Relaxed structures: CaSn3Se2S2

Biaxial strain was applied to CaSn3Se2S2 in the (001) plane. Positive strain is tensile. The atoms and the rest of the lattice relaxed, so that the only stress is the imposed one.

CaSn3Se2S2 (P4/mmm), -2% biaxial strain in the (001) plane, relaxed in PBEsol:
{"group": "P4/mmm", "cell": {"a": 5.716, "c": 5.867}, "sites": [["Ca", "1d", 0.5, 0.5, 0.5], ["S", "1a", 0, 0, 0], ["S", "1c", 0.5, 0.5, 0], ["Se", "2e", 0, 0.5, 0.5], ["Sn", "1b", 0, 0, 0.5], ["Sn", "2f", 0, 0.5, 0]]}

CaSn3Se2S2 (P4/mmm), -1% biaxial strain in the (001) plane, relaxed in PBEsol:
{"group": "P4/mmm", "cell": {"a": 5.775, "c": 5.852}, "sites": [["Ca", "1d", 0.5, 0.5, 0.5], ["S", "1a", 0, 0, 0], ["S", "1c", 0.5, 0.5, 0], ["Se", "2e", 0, 0.5, 0.5], ["Sn", "1b", 0, 0, 0.5], ["Sn", "2f", 0, 0.5, 0]]}

CaSn3Se2S2 (P4/mmm), +1% biaxial strain in the (001) plane, relaxed in PBEsol:
{"group": "P4/mmm", "cell": {"a": 5.891, "c": 5.824}, "sites": [["Ca", "1d", 0.5, 0.5, 0.5], ["S", "1a", 0, 0, 0], ["S", "1c", 0.5, 0.5, 0], ["Se", "2e", 0, 0.5, 0.5], ["Sn", "1b", 0, 0, 0.5], ["Sn", "2f", 0, 0.5, 0]]}

CaSn3Se2S2 (P4/mmm), +2% biaxial strain in the (001) plane, relaxed in PBEsol:
{"group": "P4/mmm", "cell": {"a": 5.95, "c": 5.81}, "sites": [["Ca", "1d", 0.5, 0.5, 0.5], ["S", "1a", 0, 0, 0], ["S", "1c", 0.5, 0.5, 0], ["Se", "2e", 0, 0.5, 0.5], ["Sn", "1b", 0, 0, 0.5], ["Sn", "2f", 0, 0.5, 0]]}

CaSn3Se2S2 (P4/mmm), +2% biaxial strain in the (001) plane, other dimensions held, relaxed in PBEsol:
{"group": "P4/mmm", "cell": {"a": 5.95, "c": 5.838}, "sites": [["Ca", "1d", 0.5, 0.5, 0.5], ["S", "1a", 0, 0, 0], ["S", "1c", 0.5, 0.5, 0], ["Se", "2e", 0, 0.5, 0.5], ["Sn", "1b", 0, 0, 0.5], ["Sn", "2f", 0, 0.5, 0]]}
